Relaxed crystal structures

KRu3Mo2O14 (R-3m), relaxed in r2SCAN+U:
{"group": "R-3m", "cell": {"a": 7.192, "c": 19.71}, "sites": [["K", "3a", 0, 0, 0], ["Ru", "9d", 0.5, 0, 0.5], ["Mo", "6c", 0, 0, 0.2979], ["O", "6c", 0, 0, 0.3831], ["O", "18h", 0.8624, 0.1376, 0.2682], ["O", "18h", 0.1231, 0.8769, 0.1556]]}

KFe3Mo2O11 (P321), relaxed in r2SCAN+U:
{"group": "P321", "cell": {"a": 5.723, "c": 8.944}, "sites": [["K", "1b", 0, 0, 0.5], ["Fe", "3e", 0.3296, 0, 0], ["O", "3e", 0.6659, 0, 0], ["Mo", "2d", "2/3", "1/3", 0.2988], ["O", "2d", "2/3", "1/3", 0.491], ["O", "6g", 0.3665, 0.0492, 0.2272]]}

Fe2O3 (P63/mmc), relaxed in r2SCAN+U:
{"group": "P6_3/mmc", "cell": {"a": 3.218, "c": 11.947}, "sites": [["Fe", "2a", 0, 0, 0], ["Fe", "2c", "1/3", "2/3", 0.25], ["O", "2b", 0, 0, 0.25], ["O", "4f", "1/3", "2/3", 0.0801]]}

Ba2NbMoO6 (Fm-3m), relaxed in r2SCAN+U:
{"group": "Fm-3m", "cell": {"a": 8.228}, "sites": [["Ba", "8c", 0.25, 0.25, 0.25], ["Mo", "4a", 0, 0, 0], ["Nb", "4b", 0.5, 0.5, 0.5], ["O", "24e", 0.2574, 0, 0]]}

Ba4Mo2ReO12 (R-3m), relaxed in r2SCAN+U:
{"group": "R-3m", "cell": {"a": 5.729, "c": 27.842}, "sites": [["Re", "3a", 0, 0, 0], ["Mo", "6c", 0, 0, 0.4207], ["Ba", "6c", 0, 0, 0.1325], ["Ba", "6c", 0, 0, 0.2907], ["O", "18h", 0.1667, 0.8333, 0.041], ["O", "18h", 0.4916, 0.5084, 0.1199]]}

Na3Os3Mo5O24 (R3), relaxed in r2SCAN+U:
{"group": "R3", "cell": {"a": 10.689, "c": 13.075}, "sites": [["Na", "9b", 0.8332, 0.6609, 0.1667], ["Os", "9b", 0.6681, 0.834, 0.5789], ["Mo", "3a", 0, 0, 0.2662], ["Mo", "3a", 0, 0, 0.7436], ["Mo", "9b", 0.3448, 0.1708, 0.4193], ["O", "9b", 0.8368, 0.8859, 0.1648], ["O", "9b", 0.9849, 0.7526, 0.0113], ["O", "9b", 0.0161, 0.2639, 0.9827], ["O", "9b", 0.1679, 0.097, 0.8295], ["O", "9b", 0.8316, 0.9037, 0.6627], ["O", "9b", 0.9846, 0.7309, 0.5109], ["O", "9b", 0.0115, 0.2503, 0.4845], ["O", "9b", 0.1662, 0.1137, 0.3318]]}

Na3Ru3Mo5O24 (P1), relaxed in r2SCAN+U:
{"group": "P1", "cell": {"a": 7.506, "b": 7.567, "c": 7.592, "alpha": 90.01, "beta": 90.09, "gamma": 90.01}, "sites": [["Na", "1a", 0, 0, 0], ["Na", "1a", 0.0057, 0.4773, 0.512], ["Na", "1a", 0.5319, 0.4844, 0.9938], ["Ru", "1a", 0.2552, 0.247, 0.7635], ["Ru", "1a", 0.7611, 0.2426, 0.2384], ["Ru", "1a", 0.7747, 0.7247, 0.7602], ["Mo", "1a", 0.2681, 0.2644, 0.2616], ["Mo", "1a", 0.2702, 0.7546, 0.7779], ["Mo", "1a", 0.2876, 0.7619, 0.2773], ["Mo", "1a", 0.7512, 0.2197, 0.7328], ["Mo", "1a", 0.7853, 0.742, 0.2672], ["O", "1a", 0.0092, 0.2615, 0.7249], ["O", "1a", 0.0137, 0.2749, 0.2716], ["O", "1a", 0.0186, 0.6947, 0.2896], ["O", "1a", 0.0197, 0.7037, 0.7134], ["O", "1a", 0.2176, 0.7738, 0.0059], ["O", "1a", 0.2281, 0.9865, 0.289], ["O", "1a", 0.2292, 0.2032, 0.002], ["O", "1a", 0.2393, 0.9832, 0.7232], ["O", "1a", 0.2824, 0.2794, 0.4974], ["O", "1a", 0.2863, 0.4872, 0.7925], ["O", "1a", 0.2982, 0.4929, 0.2086], ["O", "1a", 0.3074, 0.7043, 0.5003], ["O", "1a", 0.5058, 0.2078, 0.2235], ["O", "1a", 0.5108, 0.7554, 0.7948], ["O", "1a", 0.5121, 0.2126, 0.7756], ["O", "1a", 0.5132, 0.7742, 0.2108], ["O", "1a", 0.7263, 0.4891, 0.2371], ["O", "1a", 0.7345, 0.7284, 0.4972], ["O", "1a", 0.7375, 0.2409, 0.4971], ["O", "1a", 0.7384, 0.4832, 0.7572], ["O", "1a", 0.7851, 0.2297, 0.9981], ["O", "1a", 0.7916, 0.9835, 0.745], ["O", "1a", 0.8014, 0.982, 0.2529], ["O", "1a", 0.8066, 0.7384, 0.0008]]}

ThMo2Tc3O14 (R-3m), relaxed in r2SCAN+U:
{"group": "R-3m", "cell": {"a": 7.29, "c": 20.338}, "sites": [["Th", "3b", 0, 0, 0.5], ["Tc", "9d", 0.5, 0, 0.5], ["Mo", "6c", 0, 0, 0.2972], ["O", "6c", 0, 0, 0.3843], ["O", "18h", 0.8696, 0.1304, 0.265], ["O", "18h", 0.1373, 0.8627, 0.154]]}

Na7TaMo4Tc3O24 (P1), relaxed in r2SCAN+U:
{"group": "P1", "cell": {"a": 7.638, "b": 7.646, "c": 7.671, "alpha": 89.99, "beta": 89.9, "gamma": 89.9}, "sites": [["Na", "1a", 0, 0, 0], ["Na", "1a", 0.0046, 0.4908, 0.0019], ["Na", "1a", 0.0128, 0.0042, 0.4896], ["Na", "1a", 0.5065, 0.9992, 0.0009], ["Na", "1a", 0.5167, 0.4887, 1], ["Na", "1a", 0.5221, 0.0007, 0.4903], ["Na", "1a", 0.531, 0.4902, 0.4938], ["Ta", "1a", 0.2675, 0.7511, 0.7509], ["Mo", "1a", 0.2586, 0.74, 0.254], ["Mo", "1a", 0.2611, 0.2538, 0.7407], ["Mo", "1a", 0.7666, 0.2488, 0.2474], ["Mo", "1a", 0.7701, 0.7411, 0.7406], ["Tc", "1a", 0.2638, 0.2435, 0.2433], ["Tc", "1a", 0.7602, 0.7457, 0.2427], ["Tc", "1a", 0.7648, 0.2432, 0.7453], ["O", "1a", 0.0106, 0.2132, 0.2606], ["O", "1a", 0.011, 0.7867, 0.7112], ["O", "1a", 0.0184, 0.2072, 0.7271], ["O", "1a", 0.0176, 0.7752, 0.276], ["O", "1a", 0.2241, 0.4931, 0.7819], ["O", "1a", 0.2326, 0.7839, 0.9971], ["O", "1a", 0.2347, 0.5001, 0.2102], ["O", "1a", 0.249, 0.2102, 0.9904], ["O", "1a", 0.2822, 0.2766, 0.4991], ["O", "1a", 0.2923, 0.9906, 0.2785], ["O", "1a", 0.2986, 0.7082, 0.4927], ["O", "1a", 0.3049, 0.9974, 0.7116], ["O", "1a", 0.5095, 0.2832, 0.7641], ["O", "1a", 0.5089, 0.7193, 0.2116], ["O", "1a", 0.5158, 0.2726, 0.2244], ["O", "1a", 0.5159, 0.7076, 0.7803], ["O", "1a", 0.7262, 0.7573, 0.4989], ["O", "1a", 0.7281, 0.991, 0.7619], ["O", "1a", 0.7357, 0.9981, 0.2283], ["O", "1a", 0.7401, 0.2298, 0.4923], ["O", "1a", 0.7861, 0.2596, 0.9968], ["O", "1a", 0.7865, 0.4927, 0.2571], ["O", "1a", 0.7955, 0.4994, 0.731], ["O", "1a", 0.7998, 0.7331, 0.9907]]}

Li7TaMo4Tc3O24 (R3), relaxed in r2SCAN+U:
{"group": "R3", "cell": {"a": 10.176, "c": 13.532}, "sites": [["Li", "3a", 0, 0, 0.048], ["Li", "9b", 0.3444, 0.1712, 0.2327], ["Li", "9b", 0.662, 0.829, 0.3957], ["Ta", "3a", 0, 0, 0.2878], ["Tc", "9b", 0.6654, 0.8339, 0.6087], ["Mo", "3a", 0, 0, 0.7692], ["Mo", "9b", 0.3395, 0.166, 0.4484], ["O", "9b", 0.1717, 0.1511, 0.3542], ["O", "9b", 0.8383, 0.8549, 0.1849], ["O", "9b", 0.835, 0.9776, 0.6914], ["O", "9b", 0.5013, 0.6942, 0.518], ["O", "9b", 0.9974, 0.198, 0.5175], ["O", "9b", 0.6729, 0.1468, 0.3544], ["O", "9b", 0.9953, 0.6874, 0.5197], ["O", "9b", 0.6743, 0.6467, 0.3529]]}

Ba4Mo2ReO12 (R-3m), relaxed in r2SCAN:
{"group": "R-3m", "cell": {"a": 5.728, "c": 27.843}, "sites": [["Re", "3a", 0, 0, 0], ["Mo", "6c", 0, 0, 0.4207], ["Ba", "6c", 0, 0, 0.1324], ["Ba", "6c", 0, 0, 0.2907], ["O", "18h", 0.1665, 0.8335, 0.041], ["O", "18h", 0.4916, 0.5084, 0.1199]]}
